Relaxed structures: Y2CoS2Te2O14

In Y2CoS2Te2O14, one Y atom in 4 was replaced by La, Lu or Hf. All runs used one cell of 42 atoms, in which the atoms and the lattice relaxed.

Y2CoS2Te2O14 (P-1), spin-polarized, relaxed in r2SCAN:
{"group": "P-1", "cell": {"a": 5.261, "b": 7.808, "c": 8.077, "alpha": 64.48, "beta": 72.74, "gamma": 85.95}, "sites": [["Co", "1a", 0, 0, 0], ["O", "2i", 0.0905, 0.5943, 0.7567], ["O", "2i", 0.1301, 0.7758, 0.9295], ["O", "2i", 0.1802, 0.9255, 0.5854], ["O", "2i", 0.25, 0.5617, 0.3957], ["O", "2i", 0.2531, 0.9235, 0.1674], ["O", "2i", 0.2755, 0.1929, 0.7499], ["O", "2i", 0.4796, 0.2719, 0.286], ["S", "2i", 0.2325, 0.7548, 0.7493], ["Te", "2i", 0.4856, 0.7279, 0.1597], ["Y", "2i", 0.0811, 0.2517, 0.5183]]}

Y2CoS2Te2O14 (P-1), spin-polarized, relaxed in PBEsol:
{"group": "P-1", "cell": {"a": 5.218, "b": 7.779, "c": 7.996, "alpha": 63.17, "beta": 73.1, "gamma": 85.25}, "sites": [["Co", "1a", 0, 0, 0], ["O", "2i", 0.1232, 0.5857, 0.757], ["O", "2i", 0.1385, 0.7674, 0.9387], ["O", "2i", 0.181, 0.9246, 0.5875], ["O", "2i", 0.25, 0.5603, 0.3901], ["O", "2i", 0.2593, 0.9313, 0.1615], ["O", "2i", 0.2707, 0.1899, 0.7485], ["O", "2i", 0.4579, 0.2654, 0.2811], ["S", "2i", 0.249, 0.7524, 0.753], ["Te", "2i", 0.4973, 0.731, 0.1519], ["Y", "2i", 0.0688, 0.2527, 0.5176]]}

La substituting for Y in Y2CoS2Te2O14 (P-1), 1 in 4, spin-polarized, relaxed in r2SCAN:
42
Lattice="2.9271 -3.4801 -6.9131 1.7802 -4.4434 7.1035 -5.9282 -7.7601 0.0101" pbc="T T T"
O 1.936 -4.154 -5.194
O 0.595 -7.992 -4.961
O -0.436 -5.373 -4.195
O -2.987 -9.302 -4.058
Y -2.471 -11.636 -3.518
La -1.161 -7.518 -3.299
O -0.746 -9.972 -2.82
O 2.729 -5.878 -2.641
O 1.826 -3.251 -1.99
S 0.444 -2.806 -1.73
S -0.197 -10.676 -1.609
O 0.449 -7.211 -1.567
O -0.473 -3.955 -1.638
O -1.011 -11.899 -1.508
Te -3.428 -6.159 -1.05
O 3.055 -7.896 -0.994
O -2.334 -7.712 -1.007
Te 1.989 -6.323 -0.956
O 0.434 -2.004 -0.498
O -0.331 -9.834 -0.411
Co -5.893 -7.799 0.011
Co -0.615 -7.81 0.111
O -0.894 -5.817 0.565
O -1.645 -13.747 0.655
Te -3.123 -9.374 1.23
Te 2.146 -9.397 1.258
O -4.253 -7.849 1.265
O 1.101 -7.816 1.251
O -0.007 -3.869 1.723
O -0.941 -11.733 1.808
O -1.593 -8.459 1.847
S -0.949 -4.997 1.78
S -1.756 -12.959 1.895
O -3.166 -12.61 2.122
O -3.876 -9.875 2.882
O -0.526 -5.79 2.986
Y -0.097 -8.105 3.51
Y 1.27 -4.121 3.739
O 1.699 -6.448 4.217
O -0.889 -10.093 4.412
O -1.698 -7.506 5.099
O -3.134 -11.551 5.397

La substituting for Y in Y2CoS2Te2O14 (P-1), 1 in 4, spin-polarized, relaxed in PBEsol:
42
Lattice="2.9412 -3.5195 -6.8123 1.7446 -4.3759 6.9218 -5.9165 -7.7425 -0.0261" pbc="T T T"
O 1.976 -4.17 -5.126
O 0.536 -8.003 -4.933
O -0.446 -5.388 -4.179
O -2.983 -9.312 -4.033
Y -2.412 -11.639 -3.52
La -1.202 -7.508 -3.286
O -0.716 -9.947 -2.843
O 2.754 -5.876 -2.61
O 1.893 -3.253 -1.961
S 0.504 -2.812 -1.697
S -0.14 -10.653 -1.638
O 0.416 -7.212 -1.603
O -0.407 -3.975 -1.595
O -0.935 -11.9 -1.546
O 3.008 -7.933 -0.996
O -2.365 -7.765 -0.998
Te -3.448 -6.173 -0.996
Te 1.953 -6.321 -0.929
O 0.51 -1.995 -0.46
O -0.278 -9.814 -0.424
Co -5.882 -7.779 -0.027
Co -0.623 -7.788 0.047
O -1.71 -13.697 0.492
O -0.998 -5.81 0.472
Te -3.1 -9.322 1.081
Te 2.151 -9.346 1.095
O 1.12 -7.728 1.116
O -4.222 -7.764 1.161
O -0.074 -3.841 1.615
S -1.817 -12.903 1.745
O -1.017 -11.658 1.657
S -1.019 -4.975 1.694
O -1.57 -8.412 1.759
O -3.239 -12.57 1.968
O -3.908 -9.841 2.725
O -0.561 -5.766 2.896
Y -0.077 -8.06 3.394
Y 1.207 -4.077 3.618
O 1.691 -6.39 4.072
O -0.888 -10.02 4.297
O -1.643 -7.425 4.976
O -3.182 -11.497 5.207

Lu substituting for Y in Y2CoS2Te2O14 (P-1), 1 in 4, spin-polarized, relaxed in r2SCAN:
42
Lattice="2.9038 -3.432 -6.8704 1.6996 -4.3826 7.0301 -5.8902 -7.7081 0.0344" pbc="T T T"
O 1.92 -4.066 -5.131
O 0.332 -8.117 -4.828
O -0.374 -5.492 -4.12
O -2.89 -9.133 -3.966
Y -2.439 -11.443 -3.478
Lu -1.178 -7.434 -3.257
O -0.7 -9.72 -2.753
O 2.64 -5.722 -2.646
O 1.898 -3.085 -1.913
O 0.319 -7.118 -1.662
S 0.478 -2.762 -1.697
O -1.001 -11.722 -1.553
S -0.157 -10.514 -1.605
O -0.336 -3.99 -1.645
O -2.304 -7.742 -1.113
Te -3.384 -6.181 -1.079
O 2.918 -7.767 -1.031
Te 1.836 -6.208 -1.018
O 0.358 -1.987 -0.453
O -0.246 -9.746 -0.353
Co -0.642 -7.767 0.095
Co 4.592 -7.806 0.159
O -1.048 -5.781 0.56
O -1.645 -13.521 0.659
Te -3.146 -9.311 1.19
O -4.214 -7.741 1.201
Te 2.112 -9.381 1.27
O 1.025 -7.823 1.296
O -0.34 -3.779 1.747
O -0.891 -11.535 1.847
O -1.63 -8.405 1.831
S -1.154 -5.008 1.809
S -1.736 -12.74 1.902
O -3.15 -12.388 2.126
O -3.945 -9.781 2.829
O -0.579 -5.78 2.956
Y -0.094 -8.101 3.452
Y 1.148 -4.059 3.664
O 1.622 -6.374 4.173
O -0.882 -10.096 4.311
O -1.651 -7.446 5.04
O -3.213 -11.459 5.322

Lu substituting for Y in Y2CoS2Te2O14 (P-1), 1 in 4, spin-polarized, relaxed in PBEsol:
42
Lattice="2.9073 -3.4602 -6.7981 1.6188 -4.2935 6.8586 -5.8882 -7.7052 0.0049" pbc="T T T"
O 1.946 -4.054 -5.078
O 0.199 -8.172 -4.854
O -0.395 -5.529 -4.133
O -2.897 -9.141 -3.97
Y -2.397 -11.442 -3.495
Lu -1.25 -7.43 -3.262
O -0.724 -9.71 -2.772
O 2.622 -5.677 -2.629
O 2 -3.017 -1.889
O 0.262 -7.128 -1.702
S 0.559 -2.769 -1.67
O -0.893 -11.756 -1.614
S -0.115 -10.491 -1.639
O -0.189 -4.052 -1.644
O -2.346 -7.766 -1.102
O 2.84 -7.767 -1.059
Te -3.429 -6.177 -1.037
Te 1.756 -6.177 -1.011
O -0.24 -9.738 -0.369
O 0.407 -2.016 -0.403
Co -0.678 -7.733 0.031
Co 4.515 -7.749 0.06
O -1.129 -5.72 0.445
O -1.768 -13.437 0.481
Te -3.135 -9.281 1.057
Te 2.078 -9.316 1.099
O -4.209 -7.683 1.099
O 0.991 -7.726 1.159
S -1.896 -12.673 1.743
O -1.124 -11.406 1.713
O -1.645 -8.328 1.745
S -1.269 -4.965 1.714
O -0.517 -3.685 1.681
O -3.334 -12.404 1.97
O -3.996 -9.763 2.685
O -0.636 -5.728 2.846
Y -0.098 -8.039 3.327
Y 1.033 -3.998 3.555
O 1.555 -6.303 4.048
O -0.946 -9.989 4.192
O -1.588 -7.317 4.935
O -3.315 -11.41 5.143

Hf substituting for Y in Y2CoS2Te2O14 (P-1), 1 in 4, spin-polarized, relaxed in r2SCAN:
42
Lattice="2.8485 -3.421 -6.8873 1.7578 -4.3597 7.0806 -5.7718 -7.6042 -0.0031" pbc="T T T"
O 1.935 -4.087 -5.109
O 0.209 -8.136 -4.799
O -0.375 -5.566 -4.142
O -2.741 -8.958 -3.948
Y -2.367 -11.346 -3.455
Hf -1.147 -7.356 -3.264
O -0.645 -9.613 -2.746
O 2.659 -5.677 -2.561
O 0.373 -7.071 -2.022
O 1.86 -2.981 -1.932
O -0.322 -4.011 -1.71
S 0.427 -2.74 -1.712
S -0.088 -10.413 -1.595
O -0.977 -11.585 -1.511
O -2.119 -7.678 -1.228
Te -3.282 -6.176 -1.084
O 2.874 -7.727 -0.952
Te 1.721 -6.206 -0.944
O -0.094 -9.625 -0.363
O 0.263 -2.018 -0.443
Co -0.312 -7.567 -0.001
Co 4.565 -7.783 0.202
O -1.079 -5.673 0.569
O -1.488 -13.392 0.729
O -4.031 -7.602 1.008
Te -2.985 -9.192 1.125
Te 2.198 -9.385 1.307
O 1.134 -7.832 1.436
O -1.518 -8.301 1.821
S -1.193 -4.958 1.841
O -0.459 -3.678 1.826
S -1.566 -12.585 1.943
O -0.689 -11.395 1.875
O -2.965 -12.22 2.192
O -3.844 -9.624 2.755
O -0.564 -5.726 2.956
Y -0.021 -8.06 3.432
Y 1.128 -3.988 3.726
O 1.595 -6.319 4.233
O -0.735 -10.115 4.293
O -1.557 -7.431 5.012
O -3.065 -11.378 5.335

Hf substituting for Y in Y2CoS2Te2O14 (P-1), 1 in 4, spin-polarized, relaxed in PBEsol:
42
Lattice="2.8524 -3.4431 -6.789 1.7049 -4.3 6.9131 -5.7744 -7.6061 -0.0245" pbc="T T T"
O 1.944 -4.07 -4.993
O 0.138 -8.149 -4.792
O -0.419 -5.585 -4.141
O -2.749 -8.97 -3.923
Y -2.327 -11.332 -3.451
Hf -1.209 -7.34 -3.249
O -0.646 -9.597 -2.749
O 2.655 -5.636 -2.536
O 0.314 -7.06 -1.988
O 1.945 -2.947 -1.892
O -0.207 -4.064 -1.69
S 0.496 -2.754 -1.672
S -0.057 -10.393 -1.605
O -0.917 -11.597 -1.531
O -2.152 -7.714 -1.208
O 2.796 -7.74 -0.994
Te -3.343 -6.202 -1.018
Te 1.682 -6.177 -0.95
O -0.087 -9.602 -0.358
O 0.319 -2.049 -0.385
Co -0.405 -7.572 -0.021
Co 4.484 -7.769 0.134
O -1.133 -5.658 0.478
O -1.586 -13.351 0.58
O -4.024 -7.566 0.905
Te -2.975 -9.186 1.012
Te 2.188 -9.311 1.16
O 1.112 -7.737 1.321
O -1.522 -8.254 1.738
S -1.676 -12.549 1.807
O -0.839 -11.318 1.753
S -1.257 -4.936 1.763
O -0.538 -3.638 1.751
O -3.093 -12.227 2.062
O -3.879 -9.61 2.635
O -0.604 -5.7 2.874
Y -0.015 -8.033 3.331
Y 1.063 -3.958 3.625
O 1.56 -6.284 4.117
O -0.779 -10.049 4.191
O -1.509 -7.35 4.922
O -3.143 -11.366 5.155
